Relaxed surfaces of TiNi3 (P63/mmc)

Miller indices refer to the conventional cell with roughly a = 5.1 Å, c = 8.3 Å. A slab's termination, or an adsorbate's site, needn't be the most stable one. Unless it was free, the lattice is the bulk crystal's, which may come from another functional.

A (0001) slab with Ni8 beyond the crystal's formula (23 Ni and 5 Ti atoms), relaxed in r2SCAN:
28
Lattice="5.0529 0 0 -2.5265 4.376 0 0 0 27.0552" pbc="T T F"
Ni 2.526 0 7.438
Ni -1.263 2.188 7.438
Ni 1.263 2.188 7.438
Ni 0 0 7.527
Ni 0 1.487 9.443
Ti 2.526 1.459 9.366
Ni -1.239 3.633 9.443
Ni 1.239 3.633 9.443
Ti 0 0 11.48
Ni -1.257 2.191 11.47
Ni 1.257 2.191 11.47
Ni 0 4.369 11.47
Ni 1.308 0.755 13.528
Ni 3.745 0.755 13.528
Ti 0 2.917 13.528
Ni 2.526 2.866 13.528
Ti 0 0 15.575
Ni -1.257 2.191 15.586
Ni 1.257 2.191 15.586
Ni 0 4.369 15.586
Ni 0 1.487 17.612
Ni -1.239 3.633 17.612
Ni 1.239 3.633 17.612
Ti 2.526 1.459 17.689
Ni 0 0 19.528
Ni 2.526 0 19.617
Ni -1.263 2.188 19.617
Ni 1.263 2.188 19.617

A (0001) slab (21 Ni and 7 Ti atoms), relaxed in r2SCAN:
28
Lattice="5.0529 0 0 -2.5265 4.376 0 0 0 27.0552" pbc="T T F"
Ni 2.526 0.019 7.392
Ni 1.28 2.178 7.392
Ni 3.773 2.178 7.392
Ti 0 0 7.456
Ti 2.526 1.459 9.332
Ni 0 1.502 9.433
Ni -1.226 3.625 9.433
Ni 1.226 3.625 9.433
Ti 0 0 11.475
Ni 2.526 0.001 11.476
Ni 1.264 2.187 11.476
Ni 3.789 2.187 11.476
Ni 1.307 0.754 13.528
Ni 3.746 0.754 13.528
Ti 0 2.917 13.528
Ni 2.526 2.867 13.528
Ti 0 0 15.58
Ni 2.526 0.001 15.58
Ni 1.264 2.187 15.58
Ni 3.789 2.187 15.58
Ni 0 1.502 17.622
Ni -1.226 3.625 17.622
Ni 1.226 3.625 17.622
Ti 2.526 1.459 17.723
Ti 0 0 19.599
Ni 2.526 0.019 19.663
Ni 1.28 2.178 19.663
Ni 3.773 2.178 19.663

A (0001) slab with Ni8 beyond the crystal's formula (32 Ni and 8 Ti atoms), relaxed in r2SCAN:
40
Lattice="5.0529 0 0 0 8.7519 0 0 0 22.9368" pbc="T T F"
Ni 1.24 2.15 7.403
Ni 3.813 2.15 7.403
Ni 0 4.347 7.383
Ni 1.238 6.585 7.416
Ni 3.815 6.585 7.416
Ni 2.526 8.748 7.43
Ti 2.526 4.377 7.47
Ni 0 8.743 7.515
Ti 0 2.915 9.343
Ni 1.285 0.731 9.438
Ni 3.768 0.731 9.438
Ni 2.526 2.863 9.415
Ni 1.22 5.131 9.426
Ni 3.832 5.131 9.426
Ni 0 7.279 9.446
Ti 2.526 7.283 9.363
Ti 0 0 11.468
Ni 2.526 0 11.468
Ni 1.263 2.19 11.456
Ni 3.79 2.19 11.456
Ni 0 4.376 11.468
Ti 2.526 4.376 11.468
Ni 1.263 6.562 11.48
Ni 3.79 6.562 11.48
Ni 0 1.473 13.491
Ni 1.22 3.621 13.511
Ni 3.832 3.621 13.511
Ni 2.526 5.889 13.522
Ni 1.285 8.021 13.498
Ni 3.768 8.021 13.498
Ti 2.526 1.469 13.573
Ti 0 5.837 13.594
Ni 0 0.009 15.422
Ni 2.526 0.003 15.507
Ni 1.238 2.167 15.52
Ni 3.815 2.167 15.52
Ti 2.526 4.375 15.467
Ni 1.24 6.602 15.534
Ni 3.813 6.602 15.534
Ni 0 4.405 15.554

A (0001) slab with NiTi3 beyond the crystal's formula (19 Ni and 9 Ti atoms), relaxed in r2SCAN:
28
Lattice="5.0529 0 0 -2.5265 4.376 0 0 0 27.0552" pbc="T T F"
Ti 0 4.247 6.899
Ni 1.266 2.082 7.354
Ni 3.787 2.082 7.354
Ti 2.526 4.289 7.459
Ni 0 1.526 9.421
Ti 2.526 1.518 9.373
Ni -1.199 3.669 9.401
Ni 1.199 3.669 9.401
Ti 0 0.04 11.474
Ni 2.526 0.042 11.473
Ni -1.263 2.23 11.465
Ni 1.263 2.23 11.465
Ni 1.303 0.799 13.528
Ni 3.749 0.799 13.528
Ni 2.526 2.911 13.528
Ti 0 2.964 13.528
Ti 0 0.04 15.581
Ni 2.526 0.042 15.582
Ni -1.263 2.23 15.59
Ni 1.263 2.23 15.59
Ni 0 1.526 17.635
Ti 2.526 1.518 17.682
Ni -1.199 3.669 17.655
Ni 1.199 3.669 17.655
Ti 2.526 4.289 19.596
Ni 1.266 2.082 19.701
Ni 3.787 2.082 19.701
Ti 0 4.247 20.156
